Relaxed surfaces of TiSn2O4 (P42/mbc)

Miller indices refer to the conventional cell with roughly a = 8.5 Å, c = 5.9 Å. A slab's termination, or an adsorbate's site, needn't be the most stable one. Unless it was free, the lattice is the bulk crystal's, which may come from another functional.

A (001) slab (32 O, 16 Sn and 8 Ti atoms), relaxed in r2SCAN:
56
Lattice="8.5344 0 0 0 8.5344 0 0 0 26.5442" pbc="T T F"
O 3.06 1.208 7.092
O 5.474 7.326 7.092
Ti 4.267 0 7.686
Sn 2.864 2.751 8.515
Sn 5.67 5.783 8.515
O 5.213 0.996 8.932
O 3.321 7.538 8.932
Sn 7.398 1.406 8.981
O 0.738 2.995 8.963
O 7.796 5.54 8.963
Sn 1.136 7.128 8.981
Ti 0 4.267 10.065
O 2.954 1.455 10.255
O 7.033 2.932 10.265
O 1.501 5.603 10.265
O 5.581 7.079 10.255
Ti 4.267 0 10.497
Sn 1.451 1.332 11.701
Sn 7.083 7.202 11.701
O 5.304 0.838 11.821
Sn 5.626 3.016 11.838
O 1.043 3.444 11.792
O 7.491 5.09 11.792
Sn 2.909 5.518 11.838
O 3.23 7.696 11.821
Ti 0 4.267 13.109
O 2.839 1.376 13.274
O 7.159 2.839 13.27
O 1.376 5.695 13.27
O 5.695 7.159 13.274
Ti 4.267 0 13.435
Sn 3.016 2.909 14.706
O 0.838 3.23 14.724
O 7.696 5.304 14.724
Sn 5.518 5.626 14.706
O 5.09 1.043 14.752
Sn 7.202 1.451 14.843
Sn 1.332 7.083 14.843
O 3.444 7.491 14.752
Ti 0 4.267 16.047
O 2.932 1.501 16.279
O 7.079 2.954 16.289
O 1.455 5.581 16.289
O 5.603 7.033 16.279
Ti 4.267 0 16.479
O 5.54 0.738 17.581
Sn 1.406 1.136 17.564
O 0.996 3.321 17.613
O 7.538 5.213 17.613
Sn 7.128 7.398 17.564
O 2.995 7.796 17.581
Sn 5.783 2.864 18.029
Sn 2.751 5.67 18.029
Ti 0 4.267 18.858
O 7.326 3.06 19.452
O 1.208 5.474 19.452
